Relaxed structures: amorphous SiO2/HfO2 with an oxide layer of 75% Ga and 25% Mg

Each slab has the added oxide between SiO2 below and HfO2 above. Learned potentials melted, quenched and relaxed it. DFT then relaxed only its middle, for up to 12 steps.

A slab (Ga6Hf24Mg2O107Si24), relaxed in r2SCAN:
163
Lattice="10.5 0 0 0 10.5 0 0 0 28" pbc="T T F"
O 8.038 7.598 5.169
O 9.515 9.741 5.192
O 1.297 8.131 5.255
O 1.598 0.231 5.419
O 1.614 5.299 5.372
O 8.597 4.931 5.555
O 6.602 9.758 5.648
O 2.584 2.646 5.669
Si 8.099 9.102 5.799
Si 0.568 9.525 5.752
O 4.185 0.449 6.13
Si 8.619 6.443 6.133
Si 1.216 6.733 6.095
O 0.085 3.268 6.167
Si 1.607 3.85 6.177
Si 2.69 1.112 6.252
O 10.165 6.702 6.535
Si 9.147 3.828 6.63
O 7.977 2.748 6.796
Si 5.559 10.349 6.788
O 2.138 6.81 7.43
O 8.351 9.051 7.411
O 0.426 9.484 7.379
O 6.371 1.012 7.535
O 7.773 6.522 7.506
O 2.039 4.202 7.695
O 2.243 1.185 7.821
O 9.152 0.88 7.996
Si 7.746 1.691 7.992
O 5.19 9.317 8.02
O 9.245 4.48 8.139
Si 9.56 9.828 8.166
Si 2.451 5.575 8.443
Si 8.066 5.465 8.686
O 4.051 5.562 8.689
O 6.657 4.666 8.766
Si 2.512 1.107 9.381
O 3.935 0.423 9.553
O 7.635 2.116 9.554
Si 5.281 5.037 9.611
Si 4.808 9.581 9.573
O 1.55 5.761 9.735
O 9.569 9.286 9.682
O 8.649 6.173 9.992
O 4.005 8.238 10.049
O 1.384 0.239 10.137
O 2.603 2.496 10.191
O 4.651 3.901 10.577
O 5.546 6.244 10.68
O 5.783 9.895 10.841
Si 8.358 1.974 11.028
O 9.791 2.626 11.19
Si 4.379 7.22 11.248
Si 1.645 5.78 11.324
Si 9.262 9.486 11.261
Si 3.367 3.307 11.357
O 8.41 0.352 11.464
Si 9.074 6.474 11.512
Si 1.51 10.424 11.73
O 2.027 4.264 11.847
O 0.186 6.244 11.828
O 2.973 6.592 11.763
O 8.685 8.038 11.817
O 7.357 2.827 12.012
O 0.161 9.611 12.108
O 2.883 9.697 12.098
Ga 4.722 9.828 12.337
O 8.268 5.426 12.421
O 1.516 1.314 12.607
Mg 0.496 2.99 12.578
O 5.057 7.931 12.574
O 3.861 2.71 12.767
Si 7.524 4.091 13.02
O 6.027 4.569 13.411
Ga 2.917 1.338 13.844
O 4.477 0.278 13.899
Ga 5.858 7.216 14.159
O 8.41 3.629 14.309
O 0.765 3.321 14.507
O 4.415 6.174 14.702
Hf 4.729 3.94 14.775
O 10.202 5.879 14.803
O 6.344 8.896 14.766
O 7.321 6.438 15.013
O 1.61 0.337 15.091
Ga 10.255 0.066 15.218
O 3.243 2.558 15.226
O 9.375 8.937 15.176
Si 0.619 4.701 15.331
Ga 9.056 7.159 15.261
O 8.644 0.915 15.423
O 6.074 2.687 15.444
Ga 4.891 9.783 15.406
O 2.116 5.276 15.6
O 3.331 8.795 15.784
Hf 7.911 2.704 15.973
Hf 3.236 6.77 16.246
Mg 7.677 9.734 16.18
Hf 1.793 2.384 16.609
O 5.793 0.175 16.747
O 5.158 4.717 16.728
O 0.197 3.955 16.784
O 5.351 7.487 16.926
O 0.374 0.712 17.031
Hf 6.856 6.015 17.023
O 1.161 7.811 16.99
Hf 1.991 9.741 17.114
O 8.628 7.087 17.152
O 8.058 4.421 17.262
O 3.061 0.967 17.409
O 2.825 3.524 17.806
O 8.598 2.153 18.012
O 8.847 9.539 17.995
O 3.421 6.239 18.226
Hf 10.144 7.808 18.318
Hf 4.814 0.55 18.418
O 3.493 9.299 18.43
Hf 9.701 4.017 18.541
Hf 4.384 4.276 18.555
Hf 9.693 0.669 18.71
Hf 4.703 7.778 18.769
O 5.382 2.47 18.891
O 0.781 9.513 18.945
O 0.483 2.473 18.994
O 10.454 5.895 18.952
O 6.057 5.966 18.964
O 5.97 9.425 19.045
O 2.61 0.702 20.552
O 7.861 0.701 20.557
O 2.608 4.202 20.555
O 7.86 4.201 20.558
O 2.61 7.701 20.551
O 7.862 7.7 20.557
O 0.082 0.701 20.745
O 5.332 0.701 20.749
O 0.08 4.202 20.749
O 5.33 4.199 20.748
O 0.081 7.702 20.748
O 5.334 7.7 20.748
Hf 1.196 2.453 21.036
Hf 6.448 2.451 21.041
Hf 6.447 5.949 21.039
Hf 1.196 5.953 21.035
Hf 1.197 9.451 21.034
Hf 6.448 9.451 21.038
Hf 3.86 0.7 22.139
Hf 9.113 0.7 22.14
Hf 3.859 4.199 22.139
Hf 9.11 4.2 22.143
Hf 3.861 7.7 22.136
Hf 9.111 7.701 22.141
O 2.565 2.453 22.511
O 7.817 2.453 22.516
O 2.564 5.956 22.51
O 7.815 5.952 22.515
O 2.566 9.454 22.508
O 7.816 9.454 22.514
O 10.258 2.449 22.562
O 5.007 2.45 22.566
O 5.005 5.949 22.561
O 10.258 5.951 22.564
O 5.007 9.449 22.561
O 10.259 9.451 22.561

A slab (Ga6Hf24Mg2O107Si24), relaxed in r2SCAN:
163
Lattice="10.5 0 0 0 10.5 0 0 0 29" pbc="T T F"
O 6.117 7.909 5.532
O 3.55 8.438 5.471
O 8.722 7.001 5.703
O 0.806 8.001 5.665
O 2.307 5.9 5.912
O 5.354 0.035 6.13
Si 2.321 7.546 6.093
O 6.654 5.325 6.173
Si 4.986 8.916 6.157
Si 7.18 6.887 6.263
O 6.625 2.439 6.535
Si 10.06 7.42 6.569
O 7.717 10.283 6.999
Si 6.469 0.862 7.055
O 0.992 3.598 7.106
Si 6.401 3.985 7.116
Si 1.484 5.181 7.16
O 0.138 6.085 7.33
O 9.618 8.591 7.621
O 4.889 4.062 7.685
O 7.299 7.582 7.749
O 2.421 7.739 7.708
O 4.834 8.659 7.764
Si 8.091 9.01 7.986
O 7.447 4.266 8.315
Si 1.266 2.675 8.441
O 2.571 5.163 8.386
O 0.709 1.144 8.553
O 2.889 2.609 8.632
Si 3.432 8.661 8.558
O 2.777 10.134 8.551
O 6.251 1.048 8.68
Si 3.678 4.028 8.752
Si 1.618 0.203 9.519
O 7.688 9.463 9.484
O 0.59 3.585 9.607
Si 7.062 4.89 9.796
O 5.847 6.033 9.761
Si 6.756 0.216 9.975
O 3.835 7.964 9.974
O 0.72 9.518 10.181
O 4.081 4.103 10.287
O 8.309 5.734 10.421
O 2.293 1.029 10.71
O 6.709 3.653 10.728
Si 4.938 6.959 10.71
O 7.757 1.095 10.865
O 5.473 10.293 10.891
Si 0.452 3.657 11.199
O 9.66 7.749 11.388
O 9.954 2.435 11.543
Si 9.249 6.193 11.622
O 5.931 7.909 11.622
Si 0.033 9.097 11.578
Ga 5.148 3.53 11.664
O 10.491 5.14 11.675
O 3.977 6.218 11.806
Si 8.892 1.322 11.956
Si 2.606 1.905 12.027
O 1.825 3.333 11.98
Si 5.343 9.314 12.2
O 9.666 10.36 12.19
O 4.153 2.127 12.345
O 1.257 8.571 12.601
Ga 2.963 7.385 12.685
O 3.935 8.96 12.971
O 1.832 0.99 13.148
O 8.17 2.011 13.246
O 8.626 6.145 13.156
O 6.123 3.993 13.254
O 6.254 10.025 13.344
Si 7.105 3.004 13.99
O 1.986 6.513 14.033
Ga 1.091 8.227 14.421
Si 1.179 0.933 14.588
Si 6.486 0.285 14.733
O 6.221 1.891 14.821
O 0.328 10.066 14.895
O 0.336 2.251 14.974
Hf 8.772 6.041 15.049
O 8.029 0.059 15.149
O 8.088 3.891 15.094
O 10.067 7.602 15.225
O 3.049 3.917 15.294
Ga 1.954 5.309 15.463
O 2.49 0.829 15.604
O 0.017 4.992 15.676
O 2.274 8.308 15.82
Mg 3.616 9.725 15.859
O 5.544 10.201 15.941
O 7.726 7.587 15.952
Hf 9.139 9.276 16.058
Ga 3.266 2.431 16.202
Hf 9.678 3.186 16.241
O 9.871 1.466 17.328
O 4.646 1.868 17.306
O 2.47 5.965 17.291
O 7.706 5.552 17.584
O 7.413 2.444 17.665
Hf 1.587 7.804 17.673
O 0.069 9.294 17.656
O 7.89 9.535 17.658
O 2.137 2.322 17.77
Hf 6.825 7.617 17.825
O 2.695 9.663 17.778
Hf 6.292 0.596 17.884
Hf 1.091 0.602 18.123
O 9.828 3.901 18.248
Ga 6.672 4.087 18.217
O 5.226 6.556 18.283
O 5.501 9.126 18.29
O 0.031 6.792 18.491
O 4.955 4.04 18.818
Hf 3.617 5.697 19.009
Hf 9.126 5.668 19.143
Hf 8.984 2.176 19.177
Hf 3.682 2.4 19.151
Mg 9.054 9.549 19.329
Hf 3.909 9.564 19.337
O 5.035 0.782 19.472
O 7.918 7.469 19.526
O 2.728 7.63 19.485
O 7.668 0.657 19.613
O 10.35 0.704 19.645
O 2.507 0.639 19.734
O 2.584 4.083 19.732
O 7.778 4.013 19.76
O 3.713 2.342 21.331
O 8.962 2.339 21.329
O 3.714 5.83 21.33
O 8.963 5.836 21.329
O 3.716 9.331 21.325
O 8.969 9.333 21.329
O 1.183 2.334 21.52
O 6.434 2.336 21.523
O 1.184 5.833 21.52
O 6.435 5.834 21.526
O 1.189 9.334 21.528
O 6.439 9.332 21.518
Hf 2.3 0.586 21.81
Hf 7.552 0.586 21.806
Hf 2.304 4.085 21.812
Hf 7.552 4.085 21.812
Hf 2.303 7.583 21.808
Hf 7.555 7.583 21.811
Hf 4.965 2.334 22.916
Hf 10.214 2.334 22.914
Hf 4.966 5.832 22.917
Hf 10.217 5.833 22.915
Hf 4.968 9.332 22.909
Hf 10.216 9.333 22.917
O 0.859 0.586 23.339
O 3.669 0.587 23.281
O 6.11 0.581 23.331
O 8.916 0.588 23.282
O 0.864 4.082 23.338
O 3.67 4.091 23.29
O 6.114 4.081 23.341
O 8.921 4.091 23.287
O 0.865 7.582 23.337
O 3.672 7.584 23.28
O 6.115 7.586 23.338
O 8.923 7.586 23.287

A slab (Ga6Hf24Mg2O107Si24), relaxed in r2SCAN:
163
Lattice="10.5 0 0 0 10.5 0 0 0 28" pbc="T T F"
O 10.174 3.996 5.073
O 0.719 6.55 5.14
O 10.313 9.225 5.233
O 7.575 3.194 5.374
O 9.475 1.37 5.464
O 2.319 4.42 5.451
O 6.128 1.006 5.55
O 4.923 3.544 5.725
Si 0.816 5 5.705
Si 9.132 2.937 5.781
Si 0.765 8.012 5.844
O 2.261 8.677 5.904
O 4.152 6.164 5.993
Si 10.264 0.127 6.117
Si 6.217 2.586 6.052
O 5.412 8.695 6.127
Si 3.755 4.588 6.224
O 3.888 0.28 6.304
O 1.303 0.606 6.333
Si 5.433 10.312 6.445
Si 2.505 10.096 6.706
Si 4.936 7.294 6.87
O 0.504 5.069 7.303
O 6.242 6.45 7.317
O 9.269 3.171 7.385
O 0.287 7.834 7.388
O 9.679 10.195 7.58
O 6.409 2.52 7.677
O 8.171 8.088 7.738
O 3.454 4.271 7.787
O 6.099 10.469 7.928
Si 9.619 8.668 8.138
Si 9.75 4.507 8.17
O 4.032 7.667 8.174
O 8.523 5.543 8.296
Si 7.463 6.754 8.31
O 2.544 9.824 8.298
Si 6.594 1.3 8.738
Si 3.458 8.813 9.211
O 8.037 0.903 9.319
Si 3.404 4.236 9.398
O 10.416 4.346 9.645
O 2.293 3.071 9.746
O 9.805 8.47 9.742
O 6.939 7.22 9.774
O 10.266 1.905 9.946
O 4.925 4.003 9.935
O 5.63 1.568 10.008
O 4.871 9.026 10.012
O 2.855 5.58 10.191
Si 0.766 3.126 10.305
Si 8.698 1.851 10.447
O 7.624 3.171 10.423
O 2.443 8.682 10.465
Si 5.966 3.005 10.704
Si 5.76 7.847 10.691
O 5.012 6.511 11.191
Si 9.693 7.888 11.248
O 9.234 6.326 11.342
Si 3.557 6.015 11.632
O 8.785 1.3 11.935
O 0.863 3.077 11.938
O 0.577 8.005 12.036
Si 2.079 8.534 12.043
O 6.242 8.535 12.056
O 5.697 3.052 12.249
O 8.744 8.842 12.165
O 2.946 7.25 12.541
O 3.486 4.741 12.585
Ga 8.674 5.465 12.787
Mg 1.161 1.132 13.142
Ga 1.902 4.077 13.111
Si 7.481 8.409 13.05
O 2.183 9.824 13.057
Ga 8.689 2.093 13.552
O 8.511 3.929 13.586
O 7.759 6.857 13.64
O 2.387 2.529 13.963
Ga 5.808 2.763 13.98
O 0.973 5.233 14.118
O 7.114 1.509 14.312
O 10.144 1.322 14.397
O 7.141 9.181 14.411
O 4.547 1.355 14.649
O 5.42 4.114 15.053
Ga 2.636 9.364 15.13
Si 3.131 1.914 15.243
Ga 1.822 6.335 15.227
O 4.483 9.067 15.153
O 1.278 8.071 15.256
Hf 5.989 0.069 15.408
Mg 7.451 7.194 15.541
O 2.108 0.673 15.603
Hf 10.487 1.244 16.396
O 3.504 2.826 16.548
O 3.289 6.128 16.48
O 0.982 2.993 16.553
O 5.93 6.416 16.612
O 8.358 8.66 16.59
O 8.692 5.997 16.733
O 8.98 2.594 16.807
Hf 4.772 4.589 16.772
O 0.729 6.011 16.788
O 6.375 1.538 16.906
O 0.19 9.788 17.029
Hf 10.178 7.849 17.06
O 2.961 9.165 17.076
Hf 4.685 8.025 17.223
O 5.913 9.624 17.209
Hf 10.068 4.347 17.251
O 6.293 4.233 18.059
Hf 7.493 2.425 18.171
Hf 2.27 2.641 18.32
Hf 7.351 6.006 18.335
Hf 7.559 9.296 18.34
O 0.823 1.212 18.359
Hf 2.142 6.085 18.409
Hf 1.804 9.882 18.464
O 1.034 7.847 18.573
O 0.963 4.339 18.703
O 3.545 4.384 18.669
O 6.28 7.71 18.7
O 8.393 0.665 18.762
O 3.292 0.852 18.837
O 8.734 4.315 18.799
O 8.875 7.693 18.824
O 3.648 7.454 18.851
O 2.325 2.516 20.462
O 7.575 2.518 20.467
O 2.316 6.002 20.465
O 7.566 6.002 20.467
O 2.323 9.506 20.464
O 7.575 9.506 20.465
O 4.85 2.511 20.66
O 10.099 2.508 20.657
O 4.842 6.01 20.666
O 10.093 6.004 20.661
O 4.845 9.507 20.66
O 10.099 9.502 20.653
Hf 3.735 0.76 20.948
Hf 8.986 0.755 20.947
Hf 8.981 7.753 20.949
Hf 3.729 4.258 20.952
Hf 8.976 4.254 20.953
Hf 3.729 7.757 20.952
Hf 1.067 2.507 22.045
Hf 6.317 2.51 22.049
Hf 1.062 6.002 22.049
Hf 1.065 9.503 22.045
Hf 6.316 9.507 22.047
Hf 6.313 6.008 22.052
O 2.357 0.759 22.413
O 7.609 0.759 22.414
O 2.353 4.256 22.423
O 7.603 4.258 22.428
O 2.353 7.755 22.42
O 7.605 7.755 22.418
O 5.169 0.758 22.475
O 10.418 0.753 22.472
O 5.162 4.258 22.481
O 10.411 4.254 22.479
O 5.164 7.762 22.482
O 10.414 7.756 22.477

A slab (Ga6Hf24Mg2O107Si24), relaxed in r2SCAN:
163
Lattice="10.5 0 0 0 10.5 0 0 0 29" pbc="T T F"
O 3.506 0.895 5.459
O 6.03 0.002 5.586
O 0.724 1.404 5.609
O 8.492 1.073 5.687
O 3.828 8.836 5.898
Si 4.524 10.298 6.122
Si 2.151 1.126 6.342
Si 7.138 0.727 6.532
Si 9.848 1.529 6.466
O 7.426 4.479 6.515
O 1.508 7.546 6.459
O 4.62 3.964 6.571
O 1.972 4.996 6.668
O 9.909 5.659 6.749
O 9.697 3.078 6.873
Si 2.565 8.672 6.942
O 6.497 2.115 7.102
Si 0.924 6.165 7.133
O 1.912 10.171 7.063
O 2.488 2.455 7.238
Si 6.124 3.7 7.174
Si 3.104 3.962 7.238
Si 8.919 4.444 7.221
O 7.571 10.186 7.715
O 4.598 0.019 7.76
O 9.974 0.565 7.779
O 3.237 8.404 8.416
Si 8.942 10.105 8.597
O 6.092 4.233 8.717
O 3.309 4.565 8.703
O 0.801 6.593 8.702
O 8.658 4.427 8.839
O 9.435 8.549 8.832
Si 4.135 9.627 9.045
Si 7.334 4.309 9.742
Si 10.365 7.502 9.713
O 3.153 0.05 9.994
O 8.917 0.334 10.02
Si 3.744 4.087 10.136
O 5.368 9.265 10.07
O 3.679 2.55 10.418
O 7.389 2.939 10.57
O 9.387 6.59 10.591
O 7.062 5.582 10.668
O 0.838 8.298 10.742
Si 3.486 1.09 11.183
O 3.846 5.142 11.243
Si 8.812 0.262 11.627
Si 5.792 9.819 11.569
Si 8.329 5.955 11.658
O 4.971 0.748 11.776
O 7.339 10.109 11.822
Si 8.014 3.07 12.091
O 8.878 4.458 12.119
O 8.928 1.742 12.27
Si 0.51 8.611 12.325
O 9.969 9.871 12.292
O 2.424 1.173 12.377
O 7.77 6.859 12.837
O 5.347 8.83 12.758
Ga 3.151 4.862 12.949
O 1.872 3.58 12.97
O 6.753 3.153 13.054
O 10.419 7.323 13.057
O 1.849 8.936 13.21
O 2.453 6.373 13.493
Si 2.085 2.168 13.677
O 4.518 4.34 14.004
Ga 8.959 7.346 14.137
Si 2.352 7.759 14.246
Hf 5.557 2.237 14.297
Si 5.098 9.065 14.345
O 4.677 0.122 14.583
O 0.857 1.703 14.645
O 7.068 1.08 14.734
O 3.351 2.101 14.728
O 3.85 8.148 14.77
O 8.899 8.868 15.059
O 9.154 5.83 15.248
O 6.238 8.771 15.439
O 1.563 7.484 15.643
Hf 4.262 4.885 15.91
Hf 7.945 10.305 15.899
Ga 3.538 0.595 15.956
O 5.594 3.236 16.001
O 2.226 4.515 16.048
Mg 0.534 5.621 15.968
O 1.929 10.225 16.011
Si 0.776 0.902 16.078
O 5.952 6.122 16.058
Ga 7.705 5.62 16.278
O 9.734 0.679 16.413
O 3.798 6.566 17.244
Hf 5.736 7.829 17.328
O 4.268 1.24 17.5
O 1.333 1.66 17.499
O 7.428 1.658 17.636
Ga 1.91 3.47 17.587
O 0.111 4.106 17.582
O 7.534 4.328 17.613
O 0.318 6.686 17.645
O 7.826 7.037 17.607
Hf 2.104 8.004 17.585
O 4.032 9.057 17.604
O 7.209 9.521 17.642
O 4.005 3.988 17.816
O 0.322 9.114 17.862
Hf 5.773 2.764 18.042
Mg 9.042 2.914 18.077
Ga 9.4 7.911 18.285
O 5.68 6.617 19.043
Hf 0.318 0.111 19.191
Hf 7.477 0.285 19.211
Hf 0.331 5.389 19.215
Hf 3.898 5.559 19.153
Hf 4.213 10.436 19.153
O 9.322 1.365 19.297
Hf 7.496 5.571 19.284
O 2.243 6.769 19.268
O 5.705 1.365 19.534
O 2.099 4.114 19.483
O 2.256 9.787 19.523
O 9.142 9.364 19.648
O 5.812 4.121 19.654
O 9.134 4.148 19.714
O 9.227 6.654 19.674
O 5.745 9.309 19.695
O 0.458 0.03 21.317
O 3.953 0.028 21.321
O 7.456 0.029 21.322
O 0.459 5.279 21.313
O 3.944 5.279 21.313
O 7.449 5.278 21.309
O 0.458 2.752 21.515
O 3.956 2.752 21.513
O 7.46 2.753 21.511
O 0.452 8.004 21.508
O 3.951 8.003 21.514
O 7.453 8.003 21.505
Hf 2.206 3.87 21.801
Hf 5.706 3.869 21.795
Hf 9.209 3.867 21.797
Hf 2.202 9.12 21.801
Hf 5.703 9.12 21.805
Hf 9.204 9.12 21.801
Hf 0.458 1.281 22.905
Hf 3.957 1.283 22.904
Hf 7.458 1.286 22.904
Hf 0.452 6.534 22.898
Hf 3.949 6.53 22.898
Hf 7.451 6.533 22.893
O 2.209 2.432 23.331
O 5.71 2.432 23.324
O 9.207 2.433 23.331
O 2.203 5.24 23.275
O 5.699 5.239 23.264
O 9.202 5.242 23.265
O 2.198 7.683 23.328
O 5.704 7.68 23.326
O 9.199 7.682 23.325
O 2.205 10.489 23.276
O 5.706 10.49 23.277
O 9.211 10.49 23.274

A slab (Ga6Hf24Mg2O107Si24), relaxed in r2SCAN:
163
Lattice="10.5 0 0 0 10.5 0 0 0 28" pbc="T T F"
O 3.889 1.062 5.137
O 4.682 3.587 5.053
O 5.248 6.187 5.131
O 7.399 4.626 5.165
O 4.439 8.883 5.227
O 2.062 2.992 5.49
Si 5.783 4.693 5.548
O 0.279 1.008 5.57
O 9.86 3.636 5.741
Si 3.622 2.554 5.776
O 8.658 9.953 5.826
O 9.553 6.292 5.899
Si 5.192 7.603 5.925
Si 4.602 10.347 5.934
O 6.201 0.14 6.102
Si 0.587 2.57 6.062
Si 8.778 4.847 6.065
O 6.732 8.081 6.202
O 0.325 8.695 6.337
Si 10.162 10.208 6.367
Si 7.301 9.563 6.605
Si 10.303 7.266 6.991
O 5.727 4.439 7.141
O 4.367 7.405 7.296
O 3.867 2.398 7.396
O 4.069 10.345 7.48
O 8.222 4.952 7.612
O 1.017 6.368 7.607
O 0.714 2.523 7.677
O 10.142 0.188 7.921
O 9.318 7.638 8.235
O 7.586 9.566 8.207
Si 6.739 4.906 8.299
Si 4.22 1.172 8.422
Si 10.347 1.604 8.688
O 5.965 6.153 8.847
Si 4.479 6.776 8.769
O 3.234 5.755 8.949
O 8.93 2.283 9.038
O 5.702 1.319 9.11
Si 1.639 6.103 9.096
Si 8.433 8.624 9.214
O 6.957 3.981 9.583
O 3.179 1.311 9.667
O 0.789 4.932 9.768
O 0.522 0.958 10.036
O 4.721 7.822 9.989
O 1.654 7.366 10.148
O 7.511 7.658 10.086
Si 8.189 3.119 10.183
O 9.143 9.64 10.272
Si 5.739 1.751 10.675
Si 6.094 7.477 10.891
Ga 2.983 2.503 11.035
O 4.779 3.065 10.957
O 9.18 4.079 10.961
Si 10.34 10.37 11.087
O 7.244 2.206 11.173
Si 0.212 4.563 11.305
O 1.277 3.215 11.357
O 5.184 0.599 11.645
O 5.975 6.115 11.666
Si 1.134 7.501 11.69
O 0.613 9.056 11.742
O 0.22 6.13 11.915
Mg 5.864 4.334 11.963
O 6.184 8.671 11.958
O 10.117 0.844 12.354
Si 5.805 10.018 12.67
O 2.982 2.429 12.946
Ga 0.752 2.187 12.981
O 2.047 7.439 13.049
O 10.397 3.905 13.114
O 7.19 0.157 13.215
O 5.022 4.106 13.785
O 4.76 9.634 13.848
O 7.997 4.84 13.979
Si 3.525 3.428 14.136
Si 9.505 4.429 14.393
O 2.547 4.702 14.353
O 1.054 1.369 14.6
Ga 7.966 10.275 14.721
Hf 1.802 6.491 14.785
Mg 0.925 9.801 14.92
O 10.321 5.671 15.097
Hf 6.384 4.828 15.16
O 9.602 10.307 15.282
O 9.496 3.164 15.407
O 6.29 7.041 15.413
O 3.605 2.586 15.513
Hf 5.076 8.713 15.525
O 6.726 2.945 15.667
O 3.428 7.412 15.739
O 0.596 7.985 15.652
O 6.669 10.169 15.997
Hf 10.36 1.629 16.212
O 4.157 10.221 16.688
O 1.455 0.19 16.821
O 8.166 5.499 16.845
O 5.209 5.09 16.899
Hf 9.973 6.834 16.944
Hf 6.779 1.626 17.042
Hf 3.055 1.656 17.144
O 1.601 5.969 17.085
O 8.688 1.001 17.336
Ga 6.771 6.8 17.312
O 1.088 2.808 17.35
O 8.218 8.04 17.407
Ga 3.425 6.877 17.558
O 5.298 7.928 17.686
O 5.004 1.954 17.846
Hf 1.565 4.45 18.43
O 10.426 8.289 18.355
O 3.171 3.225 18.526
O 7.083 3.19 18.455
Hf 5.086 3.989 18.54
Hf 1.406 9.59 18.531
Hf 4.735 9.679 18.522
Hf 8.638 9.752 18.451
Ga 8.236 4.64 18.597
O 3.012 8.377 18.576
O 10.068 5.328 18.74
O 6.705 10.482 18.851
O 3.107 0.423 19.005
O 3.365 5.625 18.95
O 6.705 5.762 19.006
O 10.293 0.294 19.072
O 1.46 4.444 20.625
O 4.959 4.444 20.624
O 8.454 4.446 20.627
O 1.469 9.695 20.621
O 4.971 9.694 20.625
O 8.465 9.696 20.621
O 1.462 1.724 20.814
O 4.963 1.722 20.821
O 8.462 1.726 20.818
O 1.463 6.973 20.819
O 4.965 6.973 20.821
O 8.464 6.974 20.82
Hf 3.212 0.61 21.104
Hf 6.713 0.61 21.108
Hf 10.212 0.611 21.1
Hf 3.213 5.86 21.105
Hf 6.712 5.859 21.109
Hf 10.212 5.86 21.107
Hf 1.46 3.195 22.208
Hf 4.96 3.197 22.21
Hf 8.46 3.196 22.211
Hf 1.466 8.448 22.206
Hf 4.968 8.447 22.211
Hf 8.466 8.447 22.208
O 6.711 2.049 22.635
O 10.212 2.049 22.631
O 3.207 2.052 22.63
O 3.208 4.495 22.582
O 6.703 4.492 22.585
O 10.205 4.492 22.581
O 3.215 7.303 22.63
O 6.717 7.299 22.636
O 10.217 7.301 22.635
O 3.217 9.746 22.582
O 6.719 9.743 22.584
O 10.216 9.743 22.573

A slab (Ga6Hf24Mg2O107Si24), relaxed in r2SCAN:
163
Lattice="10.5 0 0 0 10.5 0 0 0 29" pbc="T T F"
O 6.337 0.711 5.534
O 6.951 3.549 5.464
O 4.456 2.57 5.835
O 8.089 6.135 5.79
O 9.718 8.455 5.847
Si 6.037 2.273 5.976
O 7.079 8.586 6.016
O 1.895 8.942 5.998
O 0.237 0.528 6.141
Si 7.242 4.876 6.437
Si 8.378 7.651 6.382
Si 0.393 9.435 6.44
O 2.039 2.406 6.471
O 3.613 6.975 6.526
O 4.548 9.423 6.506
Si 6.135 9.835 6.455
O 5.799 5.492 6.83
Si 3.227 8.515 6.853
Si 0.662 1.818 7.047
O 9.952 2.892 6.962
Si 3.451 2.865 7.09
O 3.433 4.455 7.373
Si 4.321 5.8 7.396
O 6.229 2.314 7.573
O 8.01 4.345 7.781
O 8.595 7.397 7.969
O 6.647 10.227 7.953
O 0.296 9.447 8.053
Si 8.977 3.139 8.245
O 2.76 8.645 8.427
O 3.767 2.085 8.508
Si 6.831 1.205 8.574
O 0.946 1.65 8.658
O 8.358 1.677 8.676
O 4.397 6.359 8.893
Si 1.286 8.733 9.115
O 0.512 7.299 9.291
Si 9.34 7.326 9.431
O 9.846 3.428 9.605
O 5.882 1.154 9.869
Si 0.693 2.58 9.942
Si 4.404 1.836 9.99
O 1.902 3.621 10.148
O 8.926 5.994 10.287
Si 4.002 6.691 10.432
O 8.879 8.562 10.404
O 1.27 9.604 10.426
O 3.275 0.881 10.586
O 2.521 6.078 10.624
O 3.78 8.241 10.971
O 4.843 2.94 11.15
Si 1.886 0.361 11.198
O 0.779 1.566 11.24
Si 1.881 4.777 11.297
O 5.049 5.998 11.451
O 0.369 4.963 11.765
Si 9.44 5.707 11.82
Si 8.841 8.559 12.052
Si 5.806 2.522 12.448
O 7.373 2.692 12.404
Si 3.274 8.732 12.438
O 9.616 7.168 12.527
O 2.416 10.15 12.547
O 2.689 4.339 12.606
O 7.324 8.524 12.633
O 9.707 9.758 12.695
O 8.622 4.797 12.839
Ga 4.336 5.036 12.761
O 5.357 1.048 12.936
O 2.408 7.669 13.264
O 4.589 9.06 13.354
O 5.211 3.577 13.617
Hf 8.868 3.06 13.829
Si 4.863 10.497 14.041
O 8.199 1.095 14.186
Ga 7.005 8.461 14.419
O 0.125 1.862 14.471
O 4.215 5.714 14.483
Hf 9.662 10.268 14.608
O 3.623 0.584 14.854
Ga 1.997 8.223 14.949
O 8.775 8.454 15.003
O 6.116 10.102 15.046
O 1.127 9.853 15.133
O 9.823 4.674 15.333
Hf 1.876 1.323 15.362
O 2.594 3.313 15.394
Mg 9.71 6.785 15.354
O 6.17 7.18 15.425
O 7.738 3.202 15.494
Hf 4.464 3.783 15.58
Mg 1.268 4.786 15.643
Si 4.676 6.701 15.684
O 1.163 6.785 15.695
Hf 7.104 1.281 15.883
O 3.574 7.859 16.061
O 5.33 2.212 16.241
O 8.742 0.142 16.522
Hf 8.511 4.472 16.943
O 4.362 5.522 16.872
O 8.873 6.439 17.186
O 1.805 1.422 17.3
O 6.658 4.813 17.572
O 1.606 5.103 17.613
Hf 2.418 6.97 17.734
O 1.433 8.598 17.782
O 6.683 8.774 17.836
O 7.224 1.407 17.941
Ga 8.04 10.19 18.207
Ga 7.938 7.463 18.337
O 9.504 3.926 18.502
O 4.214 2.973 18.867
O 4.137 7.18 18.926
O 9.17 8.831 18.886
O 4.265 0.149 19.041
Hf 2.549 1.478 19.048
Hf 5.486 5.024 19.065
Hf 0.566 4.782 19.25
Hf 5.754 1.718 19.258
Hf 5.243 8.841 19.279
Ga 0.509 8.795 19.351
O 6.752 6.743 19.622
O 1.266 6.787 19.642
O 1.63 3.214 19.746
O 6.61 3.467 19.792
O 6.769 10.317 19.8
O 1.508 10.386 19.77
O 0.253 1.59 21.367
O 5.502 1.59 21.374
O 0.253 5.091 21.368
O 5.503 5.09 21.374
O 0.254 8.589 21.369
O 5.504 8.589 21.373
O 2.781 1.585 21.569
O 8.029 1.585 21.569
O 2.781 5.085 21.567
O 8.029 5.086 21.569
O 2.782 8.585 21.566
O 8.031 8.584 21.57
Hf 1.668 3.335 21.852
Hf 6.917 3.335 21.858
Hf 1.668 6.835 21.852
Hf 6.917 6.835 21.858
Hf 1.669 10.335 21.853
Hf 6.918 10.334 21.858
Hf 4.254 1.584 22.959
Hf 9.506 1.585 22.953
Hf 4.253 5.084 22.958
Hf 9.505 5.085 22.954
Hf 4.253 8.584 22.957
Hf 9.506 8.583 22.956
O 0.3 3.336 23.324
O 5.549 3.337 23.332
O 0.301 6.838 23.326
O 5.549 6.838 23.332
O 0.3 10.339 23.326
O 5.549 10.337 23.33
O 3.108 3.336 23.38
O 8.36 3.335 23.38
O 3.108 6.835 23.379
O 8.36 6.834 23.382
O 3.109 10.335 23.38
O 8.361 10.335 23.381
